Relaxed structures: P-31c Ti3O(10-11) on Pm-3m CsBr(110)

3 cells of Ti3O(10-11) on 6 of CsBr(110), with [1-10-1] along [2-21]; the film is strained by +0.1% and −3.8% in the plane and +1.8% along its normal. The learned potential PET-MAD placed the film on the substrate, for up to three pairs of terminations. DFT then relaxed up to 6 Å on each side of the interface, with the rest of the substrate held and the rest of the film rigid, and the same atoms of each slab alone.

The interface (36 Br, 36 Cs, 36 O and 108 Ti atoms), relaxed in r2SCAN+rVV10:
216
Lattice="4.2709 12.0799 0 -12.8127 0 0 0 0 43.2" pbc="T T F"
Cs -8.541 3.019 7.016
Cs -4.271 3.019 7.016
Cs 0 3.019 7.016
Br -6.407 6.035 7.003
Br -2.136 6.035 7.003
Br 2.135 6.035 7.003
Cs -8.541 9.059 7.016
Cs -4.271 9.059 7.016
Cs 0 9.059 7.016
Br -6.407 12.075 7.003
Br -2.136 12.075 7.003
Br 2.135 12.075 7.003
Cs -12.802 0.009 10.027
Cs -8.531 0.009 10.027
Cs -4.26 0.009 10.027
Br -10.686 3.018 10.021
Br -6.415 3.018 10.021
Br -2.144 3.018 10.021
Cs -8.531 6.049 10.027
Cs -4.26 6.049 10.027
Cs 0.011 6.049 10.027
Br -6.415 9.058 10.021
Br -2.144 9.058 10.021
Br 2.127 9.058 10.021
Br -10.677 0 13.056
Br -6.406 0 13.056
Br -2.135 0 13.056
Cs -8.542 3.02 13.056
Cs -4.271 3.02 13.056
Cs 0 3.02 13.056
Br -6.406 6.04 13.056
Br -2.135 6.04 13.056
Br 2.135 6.04 13.056
Cs -8.542 9.06 13.056
Cs -4.271 9.06 13.056
Cs 0 9.06 13.056
Cs -8.542 0 16.076
Cs -4.271 0 16.076
Cs 0 0 16.076
Br -10.677 3.02 16.076
Br -6.406 3.02 16.076
Br -2.135 3.02 16.076
Cs -8.542 6.04 16.076
Cs -4.271 6.04 16.076
Cs 0 6.04 16.076
Br -6.406 9.06 16.076
Br -2.135 9.06 16.076
Br 2.135 9.06 16.076
Br -10.668 0.067 19.018
Br -2.178 5.97 19.026
Br -10.567 6.117 19.011
Cs -8.463 9.117 19.021
Cs 0.006 2.961 19.085
Cs -8.496 3.113 19.081
Br -6.409 6.051 19.119
Br 2.09 12.002 19.069
Br -2.101 12.053 19.132
Cs -4.209 2.928 19.232
Cs -4.188 9.046 19.156
Cs -0.009 9.017 19.191
Cs 0.107 5.781 21.797
Cs -8.603 0.438 21.948
Cs 4.136 11.809 22.017
Cs -4.484 5.862 22.14
Br -6.114 9.413 22.11
Br -10.562 3.264 22.236
Cs -8.549 6.595 22.179
Br -1.788 2.796 22.317
Cs -0.05 11.94 22.43
Br -6.054 2.847 22.524
Br -1.91 8.334 22.489
Br 1.763 9.05 22.556
Ti 0.024 2.85 24.535
Ti -5.677 10.535 24.613
Ti -2.647 6.917 24.663
Ti -10.048 3.865 24.845
Ti -0.095 8.114 24.781
Ti -3.023 11.961 25.049
Ti -5.417 2.187 25.109
Ti 1.864 10.15 25.234
Ti -8.082 6.123 25.341
O -5.329 0.219 25.498
Ti -2.664 3.301 25.474
O -8.162 4.153 25.549
Ti -5.501 7.284 25.573
O 1.811 8.219 25.616
Ti -8.365 11.249 25.6
Ti -10.676 1.299 25.805
Ti -0.697 5.464 25.834
Ti -3.544 9.431 25.871
Ti 1.918 6.284 26.102
Ti -8.059 2.241 26.209
Ti -0.896 10.368 26.192
Ti -3.375 0.499 26.276
O -0.769 3.405 26.285
O -6.447 11.365 26.326
Ti -6.207 4.528 26.373
O -3.59 7.413 26.372
Ti -9.038 8.526 26.352
Ti -0.719 1.407 26.883
Ti -3.548 5.436 26.939
O -6.14 2.567 27.016
Ti -6.401 9.418 27.007
O 0.994 10.631 27.014
Ti 1.177 3.691 27.065
O -9.019 6.593 27.052
Ti -1.638 7.755 27.113
Ti -4.546 11.733 27.149
Ti -6.175 0.582 27.502
Ti -9.063 4.586 27.485
Ti 0.922 8.605 27.474
O -11.592 1.746 27.686
O -1.605 5.79 27.732
Ti -4.207 2.833 27.766
Ti -7.06 6.806 27.836
O -4.45 9.786 27.757
Ti 2.897 10.872 27.812
Ti -1.626 3.783 28.15
Ti -4.459 7.796 28.227
Ti -7.336 11.839 28.189
Ti -9.657 2.018 28.519
Ti 0.341 6.036 28.518
Ti -2.504 10.1 28.525
Ti 0.116 11.055 28.849
Ti -7.024 2.993 28.86
Ti -9.87 7.013 28.864
Ti -2.197 1.232 29.222
Ti -5.045 5.25 29.23
Ti -7.908 9.276 29.239
Ti 0.367 2.175 29.573
Ti -2.47 6.179 29.594
Ti -5.326 10.217 29.613
O -5.08 3.258 29.691
O -7.938 7.287 29.716
O 2.033 11.321 29.704
Ti -7.624 0.431 29.901
Ti -10.48 4.447 29.903
Ti -0.506 8.479 29.9
Ti -5.071 1.311 30.312
Ti -7.919 5.338 30.312
Ti 2.047 9.365 30.312
O -10.517 2.449 30.402
O -0.551 6.476 30.402
O -3.399 10.502 30.402
Ti -3.142 3.593 30.5
Ti -5.989 7.62 30.5
Ti 3.977 11.646 30.5
Ti -10.507 0.481 30.997
Ti -0.541 4.508 30.997
Ti -3.389 8.534 30.997
O -3.133 1.619 31.087
O -5.98 5.646 31.087
O -8.827 9.672 31.087
Ti -8.571 2.76 31.173
Ti 1.395 6.786 31.173
Ti -1.452 10.813 31.173
Ti -6.004 3.655 31.585
Ti -8.851 7.682 31.585
Ti 1.114 11.709 31.585
O -8.556 0.789 31.753
O 1.41 4.816 31.753
O -1.437 8.842 31.753
Ti -1.21 1.925 31.909
Ti -4.057 5.952 31.909
Ti -6.904 9.979 31.909
Ti -11.435 2.84 32.263
Ti -1.47 6.866 32.263
Ti -4.317 10.893 32.263
Ti -6.633 1.083 32.602
Ti -9.48 5.11 32.602
Ti 0.485 9.137 32.602
Ti -4.016 2.043 32.979
Ti -6.863 6.069 32.979
Ti 3.102 10.096 32.979
Ti -12.016 0.31 33.29
Ti -2.051 4.337 33.29
Ti -4.898 8.364 33.29
Ti -9.408 1.222 33.625
Ti 0.558 5.249 33.625
Ti -2.29 9.275 33.625
O -2.08 2.337 33.756
O -4.927 6.364 33.756
O -7.774 10.391 33.756
Ti -7.436 3.504 34.001
Ti 2.529 7.53 34.001
Ti -0.318 11.557 34.001
Ti -2.008 0.373 34.364
Ti -4.855 4.4 34.364
Ti -7.702 8.427 34.364
O -7.488 1.5 34.464
O -10.335 5.526 34.464
O -0.37 9.553 34.464
Ti -0.18 2.64 34.58
Ti -3.028 6.667 34.58
Ti -5.875 10.694 34.58
Ti -10.381 3.525 35.032
Ti -0.415 7.551 35.032
Ti -3.263 11.578 35.032
O -0.077 0.742 35.244
O -2.925 4.769 35.244
O -5.772 8.795 35.244
Ti -5.551 1.708 35.255
Ti -8.398 5.734 35.255
Ti 1.568 9.761 35.255
Ti -2.961 2.829 35.504
Ti -5.808 6.856 35.504
Ti -8.655 10.883 35.504
O -8.499 3.871 35.793
O 1.467 7.897 35.793
O -1.38 11.924 35.793
Ti -10.973 0.939 35.885
Ti -1.008 4.966 35.885
Ti -3.855 8.993 35.885
Ti -8.395 2.023 36.17
Ti 1.57 6.049 36.17
Ti -1.277 10.076 36.17

The strained slab of P-31c Ti3O(10-11) alone (36 O and 108 Ti atoms), relaxed in r2SCAN+rVV10:
144
Lattice="4.2709 12.0799 0 -12.8127 0 0 0 0 25.6" pbc="T T F"
Ti 0.097 2.674 7.017
Ti -2.75 6.701 7.017
Ti -5.598 10.727 7.017
Ti -10.077 3.917 7.32
Ti -0.112 7.943 7.32
Ti -2.959 11.97 7.32
Ti -5.263 2.136 7.649
Ti -8.11 6.163 7.649
Ti 1.855 10.19 7.649
O -5.305 0.174 7.943
Ti -2.649 3.254 7.943
O -8.152 4.2 7.943
Ti -5.496 7.281 7.942
O 1.813 8.227 7.943
Ti -8.343 11.307 7.942
Ti -10.657 1.361 8.212
Ti -0.692 5.387 8.212
Ti -3.539 9.414 8.212
Ti -8.016 2.266 8.565
Ti 1.95 6.293 8.565
Ti -0.898 10.319 8.565
Ti -3.351 0.492 8.745
O -0.737 3.37 8.721
Ti -6.198 4.519 8.744
O -3.584 7.396 8.721
Ti -9.045 8.546 8.744
O -6.431 11.423 8.721
Ti -0.689 1.398 9.345
Ti -3.537 5.425 9.345
Ti -6.384 9.451 9.345
O -6.125 2.57 9.429
O -8.972 6.597 9.43
O 0.994 10.624 9.43
Ti 1.197 3.696 9.501
Ti -1.65 7.723 9.502
Ti -4.497 11.749 9.501
Ti -6.175 0.566 9.89
Ti -9.022 4.593 9.89
Ti 0.944 8.62 9.89
O -11.554 1.744 10.121
O -1.589 5.77 10.121
O -4.436 9.797 10.121
Ti -4.195 2.811 10.202
Ti -7.042 6.837 10.202
Ti 2.924 10.864 10.202
Ti -1.608 3.778 10.584
Ti -4.455 7.805 10.584
Ti -7.302 11.831 10.584
Ti -9.617 2.028 10.912
Ti 0.349 6.055 10.912
Ti -2.499 10.081 10.912
Ti -6.998 2.994 11.255
Ti -9.845 7.021 11.255
Ti 0.12 11.048 11.255
Ti -2.185 1.224 11.627
Ti -5.032 5.251 11.627
Ti -7.879 9.277 11.628
Ti 0.391 2.163 11.988
Ti -2.457 6.189 11.988
Ti -5.304 10.216 11.988
O -5.066 3.261 12.101
O -7.914 7.288 12.101
O 2.052 11.314 12.101
Ti -7.61 0.425 12.296
Ti -10.458 4.452 12.296
Ti -0.492 8.479 12.296
Ti -5.053 1.312 12.708
Ti -7.9 5.338 12.708
Ti 2.065 9.365 12.708
O -10.499 2.449 12.797
O -0.533 6.476 12.797
O -3.38 10.502 12.797
Ti -3.123 3.593 12.895
Ti -5.971 7.62 12.895
Ti 3.995 11.647 12.895
Ti -10.489 0.481 13.393
Ti -0.523 4.508 13.393
Ti -3.37 8.535 13.393
O -3.114 1.62 13.483
O -5.962 5.646 13.483
O -8.809 9.673 13.483
Ti -8.552 2.76 13.568
Ti 1.413 6.787 13.568
Ti -1.434 10.813 13.568
Ti -5.986 3.656 13.98
Ti -8.833 7.682 13.98
Ti 1.132 11.709 13.98
O -8.537 0.789 14.148
O 1.428 4.816 14.148
O -1.419 8.843 14.148
Ti -1.191 1.926 14.305
Ti -4.039 5.952 14.305
Ti -6.886 9.979 14.305
Ti -11.417 2.84 14.659
Ti -1.451 6.867 14.659
Ti -4.299 10.893 14.659
Ti -6.614 1.084 14.998
Ti -9.462 5.11 14.998
Ti 0.504 9.137 14.998
Ti -3.997 2.043 15.374
Ti -6.845 6.07 15.374
Ti 3.121 10.096 15.374
Ti -11.998 0.311 15.685
Ti -2.032 4.337 15.685
Ti -4.88 8.364 15.685
Ti -9.389 1.222 16.02
Ti 0.576 5.249 16.02
Ti -2.271 9.276 16.02
O -2.062 2.338 16.152
O -4.909 6.364 16.152
O -7.756 10.391 16.152
Ti -7.418 3.504 16.396
Ti 2.548 7.531 16.396
Ti -0.3 11.557 16.396
Ti -1.99 0.374 16.759
Ti -4.837 4.4 16.759
Ti -7.684 8.427 16.759
O -7.47 1.5 16.86
O -10.317 5.527 16.86
O -0.351 9.553 16.86
Ti -0.162 2.641 16.975
Ti -3.009 6.667 16.975
Ti -5.857 10.694 16.975
Ti -10.363 3.525 17.427
Ti -0.397 7.552 17.427
Ti -3.244 11.578 17.427
O -0.059 0.742 17.639
O -2.906 4.769 17.639
O -5.754 8.796 17.639
Ti -5.532 1.708 17.651
Ti -8.38 5.734 17.651
Ti 1.586 9.761 17.651
Ti -2.943 2.83 17.899
Ti -5.79 6.856 17.899
Ti -8.637 10.883 17.899
O -8.48 3.871 18.188
O 1.485 7.897 18.188
O -1.362 11.924 18.188
Ti -10.955 0.94 18.28
Ti -0.99 4.966 18.28
Ti -3.837 8.993 18.28
Ti -8.377 2.023 18.565
Ti 1.589 6.05 18.565
Ti -1.258 10.076 18.565
